Relaxed structures from a DFT study of Co(CH3C(O)CHC(CH2)O)(acac) adsorbed on Al/Co-terminated CoAl(110)

They can include metastable forms and reference structures, such as a clean host or a free molecule. Learned potentials proposed many of the starting structures, and made any amorphous part.

A slab (Al56C10Co57H13O4), relaxed in rev-vdW-DF2 with the first 56 atoms held:
140
Lattice="13.9062 0 0 -4.6354 11.472 0 0 0 27.5" pbc="T T F"
Al 0 0 6
Al 6.953 0 6
Co 4.635 0.819 6
Co 11.589 0.819 6
Al 2.318 1.639 6
Al 9.271 1.639 6
Co 0 2.458 6
Co 6.953 2.458 6
Al 4.635 3.278 6
Al 11.589 3.278 6
Co 2.318 4.097 6
Co 9.271 4.097 6
Al 0 4.917 6
Al 6.953 4.917 6
Co -2.318 5.736 6
Co 4.635 5.736 6
Al 2.318 6.555 6
Al 9.271 6.555 6
Co 0 7.375 6
Co 6.953 7.375 6
Al -2.318 8.194 6
Al 4.635 8.194 6
Co 2.318 9.014 6
Co 9.271 9.014 6
Al 0 9.833 6
Al 6.953 9.833 6
Co -2.318 10.653 6
Co 4.635 10.653 6
Al 3.477 0 8.007
Al 10.43 0 8.007
Co 1.159 0.819 8.007
Co 8.112 0.819 8.007
Al 5.794 1.639 8.007
Al 12.747 1.639 8.007
Co 3.477 2.458 8.007
Co 10.43 2.458 8.007
Al 1.159 3.278 8.007
Al 8.112 3.278 8.007
Co -1.159 4.097 8.007
Co 5.794 4.097 8.007
Al 3.477 4.917 8.007
Al 10.43 4.917 8.007
Co 1.159 5.736 8.007
Co 8.112 5.736 8.007
Al -1.159 6.555 8.007
Al 5.794 6.555 8.007
Co 3.477 7.375 8.007
Co 10.43 7.375 8.007
Al 1.159 8.194 8.007
Al 8.112 8.194 8.007
Co -1.159 9.014 8.007
Co 5.794 9.014 8.007
Al -3.477 9.833 8.007
Al 3.477 9.833 8.007
Co 1.159 10.653 8.007
Co 8.112 10.653 8.007
Co 4.643 0.81 9.97
Co 11.583 0.825 9.986
Al 2.314 1.634 10
Co -0.011 2.452 9.987
Co 6.969 2.455 10.012
Al 4.635 3.282 9.995
Al 11.584 3.277 10.003
Co 2.303 4.102 10.001
Co 9.277 4.1 9.987
Al -0.004 4.903 10.038
Al 6.956 4.927 10.007
Co -2.318 5.736 9.993
Co 4.632 5.747 9.995
Al 2.318 6.544 10.015
Al 9.272 6.554 10.01
Co -0.008 7.35 10.03
Co 6.962 7.375 9.987
Al -2.317 8.198 10.049
Al 4.65 8.195 10.013
Co 2.339 9.03 10.006
Co 9.273 9.01 9.992
Al -0.025 9.827 9.988
Al 6.961 9.836 9.995
Co -2.316 10.637 10.002
Co 4.618 10.669 10.033
Al 9.265 11.47 10.012
Al 6.971 0.018 10.051
Al 9.263 1.642 10.06
Co 1.148 0.819 11.93
Co 3.47 2.465 11.907
Co 10.46 2.491 11.95
Co -1.199 4.061 11.938
Co 5.795 4.114 11.92
Co 8.111 5.747 11.941
Co 3.524 7.332 11.918
Co 10.406 7.363 11.942
Al 1.178 8.216 11.921
Co 5.84 9.034 11.907
Co 8.098 10.646 11.935
Co 1.078 10.656 11.874
Al 5.757 1.676 12.037
Co -1.143 9.093 12.05
Al 10.443 0.027 12.063
Al 3.443 0.066 12.092
Al 12.749 1.618 12.142
Al 1.146 3.246 12.076
Al 8.126 3.32 12.077
Al 3.487 4.867 12.087
Al 10.417 4.927 12.146
Co 1.198 5.719 12.065
Al -1.188 6.528 12.104
Al 5.816 6.565 12.13
Al 8.116 8.194 12.139
Al -3.501 9.842 12.108
Co 8.07 0.829 12.191
Al 3.519 9.812 12.166
O 1.834 7.892 13.674
C 1.106 6.676 13.893
C 1.92 5.499 13.987
O -0.582 9.081 14.039
O 3.108 10.114 14.03
Co 1.262 9.678 14.082
C 3.634 11.428 14.055
C 7.353 1.072 14.209
H 2.965 5.698 14.276
H 1.497 4.655 14.542
H 7.824 1.993 14.568
C -0.177 6.788 14.577
H 5.617 10.712 14.606
C 6.021 0.912 14.749
C -0.933 7.928 14.658
H -3.035 8.311 14.749
O 0.727 11.289 14.756
H 9.975 0.981 14.928
C 4.872 11.458 14.931
H 5.706 3.025 15.051
H -0.531 5.892 15.089
C -2.216 8.004 15.421
H 4.304 1.981 15.463
C 5.398 2.063 15.487
H -2.475 7.038 15.874
H 4.577 11.196 15.963
H -2.134 8.769 16.21
H 5.731 2.038 16.54

A slab (Al56C10Co57H13O4, net moment 2.5 μB), relaxed in rev-vdW-DF2 with the first 56 atoms held:
140
Lattice="13.9062 0 0 -4.6354 11.472 0 0 0 27.5" pbc="T T F"
Al 0 0 6
Al 6.953 0 6
Co 4.635 0.819 6
Co 11.589 0.819 6
Al 2.318 1.639 6
Al 9.271 1.639 6
Co 0 2.458 6
Co 6.953 2.458 6
Al 4.635 3.278 6
Al 11.589 3.278 6
Co 2.318 4.097 6
Co 9.271 4.097 6
Al 0 4.917 6
Al 6.953 4.917 6
Co -2.318 5.736 6
Co 4.635 5.736 6
Al 2.318 6.555 6
Al 9.271 6.555 6
Co 0 7.375 6
Co 6.953 7.375 6
Al -2.318 8.194 6
Al 4.635 8.194 6
Co 2.318 9.014 6
Co 9.271 9.014 6
Al 0 9.833 6
Al 6.953 9.833 6
Co -2.318 10.653 6
Co 4.635 10.653 6
Al 3.477 0 8.007
Al 10.43 0 8.007
Co 1.159 0.819 8.007
Co 8.112 0.819 8.007
Al 5.794 1.639 8.007
Al 12.747 1.639 8.007
Co 3.477 2.458 8.007
Co 10.43 2.458 8.007
Al 1.159 3.278 8.007
Al 8.112 3.278 8.007
Co -1.159 4.097 8.007
Co 5.794 4.097 8.007
Al 3.477 4.917 8.007
Al 10.43 4.917 8.007
Co 1.159 5.736 8.007
Co 8.112 5.736 8.007
Al -1.159 6.555 8.007
Al 5.794 6.555 8.007
Co 3.477 7.375 8.007
Co 10.43 7.375 8.007
Al 1.159 8.194 8.007
Al 8.112 8.194 8.007
Co -1.159 9.014 8.007
Co 5.794 9.014 8.007
Al -3.477 9.833 8.007
Al 3.477 9.833 8.007
Co 1.159 10.653 8.007
Co 8.112 10.653 8.007
Co 4.633 0.822 9.989
Co 11.599 0.808 10.017
Al 2.311 1.632 10.043
Al 9.247 1.633 9.982
Co 0.013 2.457 10.043
Co 6.943 2.456 9.989
Al 4.634 3.279 10.012
Al 11.57 3.287 9.988
Co 2.313 4.087 10.017
Co 9.271 4.103 10.01
Al 0.016 4.936 9.982
Al 6.955 4.915 10.017
Co 4.64 5.734 9.993
Co 11.59 5.726 10.002
Al 9.276 6.547 10.01
Al 2.332 6.563 10.003
Co 0.009 7.382 9.99
Co 6.956 7.376 9.993
Al -2.313 8.182 10.006
Al 4.641 8.19 10.015
Co 2.326 9.016 9.992
Co 9.258 9.027 9.999
Al 0.008 9.83 10.007
Al 6.96 9.832 10.034
Co 4.634 10.641 9.977
Co -2.327 10.661 9.992
Al 2.316 11.47 10.005
Al 0.005 0.002 10.082
Co 8.103 0.814 11.928
Co 3.499 2.453 11.941
Co 10.331 2.486 11.865
Co 5.786 4.093 11.94
Co -1.172 4.161 11.883
Co 8.141 5.718 11.945
Co 1.172 5.774 11.905
Co 10.434 7.327 11.931
Co 3.488 7.379 11.941
Co -1.132 8.994 11.927
Co 5.794 8.994 11.941
Co 1.181 10.65 11.932
Al 12.646 1.711 12.019
Al 5.743 11.465 12.02
Co 1.246 0.751 12.131
Al 5.807 1.632 12.119
Al 8.072 3.279 12.128
Al 3.483 4.934 12.114
Al 5.81 6.538 12.13
Al -1.155 6.575 12.125
Al 1.177 8.205 12.136
Al 8.135 8.155 12.094
Al -3.426 9.754 12.053
Al 3.48 9.83 12.136
Co 8.11 10.597 12.123
Al -1.11 11.422 12.068
Al 1.129 3.339 12.175
Al 10.456 4.898 12.425
O 12.299 1.424 13.856
C 13.07 0.282 13.965
O 0.759 2.932 13.952
C 0.608 0.44 14.086
C 1.34 1.658 14.052
Co -1.165 3.456 14.13
C 7.788 10.508 14.183
H 3.358 2.432 14.332
O 11.012 4.412 14.338
H 6.749 10.544 14.52
H 8.375 9.71 14.647
H -3.517 11.071 14.57
C 2.639 1.744 14.819
H 3.118 0.76 14.927
H 8.444 4.955 14.874
H 9.349 6.463 14.861
C 9.204 5.53 15.432
C 10.493 4.775 15.5
H 2.422 2.159 15.82
O -0.8 3.463 16.051
H 8.822 5.765 16.432
C 11.073 4.502 16.728
C 12.323 3.875 16.96
H 10.518 4.833 17.604
C -1.11 3.678 18.378
H -0.126 4.152 18.5
H -0.975 2.602 18.565
H 12.098 4.087 19.117

A slab (Al56C10Co57H13O4), relaxed in rev-vdW-DF2 with the first 56 atoms held:
140
Lattice="13.9062 0 0 -4.6354 11.472 0 0 0 27.5" pbc="T T F"
Al 0 0 6
Al 6.953 0 6
Co 4.635 0.819 6
Co 11.589 0.819 6
Al 2.318 1.639 6
Al 9.271 1.639 6
Co 0 2.458 6
Co 6.953 2.458 6
Al 4.635 3.278 6
Al 11.589 3.278 6
Co 2.318 4.097 6
Co 9.271 4.097 6
Al 0 4.917 6
Al 6.953 4.917 6
Co -2.318 5.736 6
Co 4.635 5.736 6
Al 2.318 6.555 6
Al 9.271 6.555 6
Co 0 7.375 6
Co 6.953 7.375 6
Al -2.318 8.194 6
Al 4.635 8.194 6
Co 2.318 9.014 6
Co 9.271 9.014 6
Al 0 9.833 6
Al 6.953 9.833 6
Co -2.318 10.653 6
Co 4.635 10.653 6
Al 3.477 0 8.007
Al 10.43 0 8.007
Co 1.159 0.819 8.007
Co 8.112 0.819 8.007
Al 5.794 1.639 8.007
Al 12.747 1.639 8.007
Co 3.477 2.458 8.007
Co 10.43 2.458 8.007
Al 1.159 3.278 8.007
Al 8.112 3.278 8.007
Co -1.159 4.097 8.007
Co 5.794 4.097 8.007
Al 3.477 4.917 8.007
Al 10.43 4.917 8.007
Co 1.159 5.736 8.007
Co 8.112 5.736 8.007
Al -1.159 6.555 8.007
Al 5.794 6.555 8.007
Co 3.477 7.375 8.007
Co 10.43 7.375 8.007
Al 1.159 8.194 8.007
Al 8.112 8.194 8.007
Co -1.159 9.014 8.007
Co 5.794 9.014 8.007
Al -3.477 9.833 8.007
Al 3.477 9.833 8.007
Co 1.159 10.653 8.007
Co 8.112 10.653 8.007
Al 13.891 -0.001 9.989
Co 4.64 0.824 9.977
Co 11.578 0.842 10.011
Al 2.295 1.651 10.003
Co -0.003 2.47 9.988
Co 6.976 2.47 10.003
Al 4.624 3.266 10.03
Co 2.327 4.069 10.028
Co 9.277 4.083 10.03
Al 0.002 4.922 9.999
Al 6.944 4.923 10.038
Co -2.309 5.746 9.983
Co 4.643 5.712 10.015
Al 2.32 6.548 10.017
Al 9.278 6.571 9.988
Co -0.011 7.389 10.007
Co 6.95 7.378 9.99
Al -2.31 8.205 10.048
Al 4.635 8.189 10.007
Co 2.304 9.016 10.004
Co 9.276 9.015 9.987
Al -0.007 9.828 10.004
Al 6.954 9.829 10.012
Co -2.333 10.647 9.973
Co 4.626 10.66 9.991
Al 2.326 11.443 10.006
Al 9.286 1.647 10.061
Al 11.589 3.281 10.05
Al 3.384 0.066 11.892
Co 1.087 0.81 11.907
Co 8.116 0.762 11.949
Al 5.884 1.56 11.909
Co -1.113 4.146 11.939
Co 1.117 5.725 11.935
Co 8.151 5.812 11.904
Co 3.499 7.382 11.938
Co 10.408 7.374 11.942
Co 5.781 9.001 11.936
Co 8.129 10.674 11.925
Co 5.692 4.09 11.983
Al 10.471 4.939 12.034
Co 1.064 10.601 12.023
Al 5.82 11.429 12.049
Al 12.759 1.664 12.077
Co 3.471 2.442 12.135
Al 1.15 3.275 12.147
Al 8.109 3.352 12.108
Al 3.407 4.966 12.115
Al 5.803 6.548 12.131
Al -1.167 6.605 12.144
Al 1.207 8.132 12.09
Al 8.098 8.238 12.134
Co -1.097 9.111 12.056
Al -3.49 9.822 12.112
Al 3.468 9.809 12.122
Co 10.445 2.46 12.18
O 5.791 2.636 13.51
C 0.089 10.001 13.717
C 3.951 1.077 13.79
H -1.03 9.726 13.794
C 4.413 2.458 13.894
C 0.423 11.429 13.851
O 8.347 3.117 13.984
C 9.761 3.141 14.02
Co 7.291 1.565 14.184
C 10.48 1.899 14.222
H 0.654 9.382 14.426
H 3.101 0.868 14.457
H 9.791 5.271 14.518
H 11.513 2.033 14.563
O 6.096 0.224 14.651
C 9.87 0.737 14.828
O 8.617 0.539 14.921
C 10.224 4.317 14.862
H 4.321 4.357 14.916
H 11.321 4.404 14.864
H 7.061 11.072 14.973
C 4.047 3.304 15.081
H 2.968 3.247 15.277
C 6.121 11.216 15.526
H 5.603 10.255 15.635
H 9.87 4.152 15.896
H 4.589 2.937 15.972
H 11.007 0.129 16.53

A slab (Al56C10Co57H13O4), relaxed in rev-vdW-DF2 with the first 56 atoms held:
140
Lattice="13.9062 0 0 -4.6354 11.472 0 0 0 27.5" pbc="T T F"
Al 0 0 6
Al 6.953 0 6
Co 4.635 0.819 6
Co 11.589 0.819 6
Al 2.318 1.639 6
Al 9.271 1.639 6
Co 0 2.458 6
Co 6.953 2.458 6
Al 4.635 3.278 6
Al 11.589 3.278 6
Co 2.318 4.097 6
Co 9.271 4.097 6
Al 0 4.917 6
Al 6.953 4.917 6
Co -2.318 5.736 6
Co 4.635 5.736 6
Al 2.318 6.555 6
Al 9.271 6.555 6
Co 0 7.375 6
Co 6.953 7.375 6
Al -2.318 8.194 6
Al 4.635 8.194 6
Co 2.318 9.014 6
Co 9.271 9.014 6
Al 0 9.833 6
Al 6.953 9.833 6
Co -2.318 10.653 6
Co 4.635 10.653 6
Al 3.477 0 8.007
Al 10.43 0 8.007
Co 1.159 0.819 8.007
Co 8.112 0.819 8.007
Al 5.794 1.639 8.007
Al 12.747 1.639 8.007
Co 3.477 2.458 8.007
Co 10.43 2.458 8.007
Al 1.159 3.278 8.007
Al 8.112 3.278 8.007
Co -1.159 4.097 8.007
Co 5.794 4.097 8.007
Al 3.477 4.917 8.007
Al 10.43 4.917 8.007
Co 1.159 5.736 8.007
Co 8.112 5.736 8.007
Al -1.159 6.555 8.007
Al 5.794 6.555 8.007
Co 3.477 7.375 8.007
Co 10.43 7.375 8.007
Al 1.159 8.194 8.007
Al 8.112 8.194 8.007
Co -1.159 9.014 8.007
Co 5.794 9.014 8.007
Al -3.477 9.833 8.007
Al 3.477 9.833 8.007
Co 1.159 10.653 8.007
Co 8.112 10.653 8.007
Al 0.003 0 10.01
Co 4.634 0.819 9.991
Co 11.584 0.826 9.985
Al 2.324 1.637 10.011
Al 9.27 1.634 10.023
Co 0.013 2.458 9.985
Co 6.962 2.468 10.025
Al 4.638 3.275 10.014
Al 11.601 3.27 10.005
Co 2.325 4.097 9.984
Al 0.019 4.921 9.995
Al 6.954 4.921 10.035
Co 4.633 5.733 9.984
Co 11.578 5.744 10.019
Al 2.316 6.557 10.004
Co -0.001 7.383 9.979
Co 6.959 7.367 9.984
Al -2.325 8.192 10.039
Al 4.624 8.201 10.005
Co 2.308 9.011 9.989
Co 9.284 8.997 10.002
Al -0.004 9.835 10.014
Al 6.949 9.841 10.002
Co -2.317 10.648 9.995
Co 4.627 10.653 9.985
Al 2.307 11.467 10.005
Co 9.256 4.102 10.057
Al 9.263 6.552 10.08
Co 1.173 0.822 11.941
Co 8.086 0.771 11.921
Co 3.481 2.456 11.937
Co -1.062 4.07 11.897
Co 5.768 4.111 11.942
Co 1.174 5.743 11.932
Co 3.448 7.376 11.93
Co -1.155 9.028 11.943
Co 5.769 9.042 11.925
Co 1.149 10.644 11.94
Co 8.109 10.661 11.931
Co 10.484 2.416 11.954
Al 10.526 4.848 12.027
Al -1.11 6.562 12.032
Al 5.73 6.621 12.045
Al 8.055 8.254 12.047
Al 3.479 0.007 12.14
Al 5.78 1.621 12.109
Al 12.777 1.617 12.087
Al 1.202 3.273 12.123
Al 3.46 4.921 12.107
Co 7.99 5.796 12.116
Co 10.427 7.407 12.129
Al 1.155 8.198 12.14
Al 3.457 9.813 12.124
Al -3.491 9.861 12.112
Al 5.796 11.463 12.093
Al 8.142 3.211 12.186
O 10.711 5.063 13.887
O 8.341 3.655 14.004
C 7.769 4.941 14.014
C 9.98 6.24 13.971
C 8.534 6.141 14.077
H 5.73 4.193 14.239
C 10.693 7.448 14.193
Co 10.18 3.245 14.319
H 8.045 7.001 14.549
H -2.187 7.349 14.553
H 10.143 8.278 14.648
C 6.444 4.884 14.737
O 11.919 3.019 14.846
H 5.97 5.873 14.816
O 9.571 1.629 14.912
H 0.557 1.682 14.91
H 4.966 10.205 15.009
C 12.406 1.967 15.423
C 10.287 0.706 15.466
C 11.662 0.817 15.708
C -0.041 2.043 15.769
H 6.613 4.479 15.752
C 4.906 10.93 15.842
H 0.249 3.084 15.959
H 3.845 11.158 16.009
H 7.533 11.453 16.189
H 0.203 1.415 16.636
H 5.339 10.455 16.732
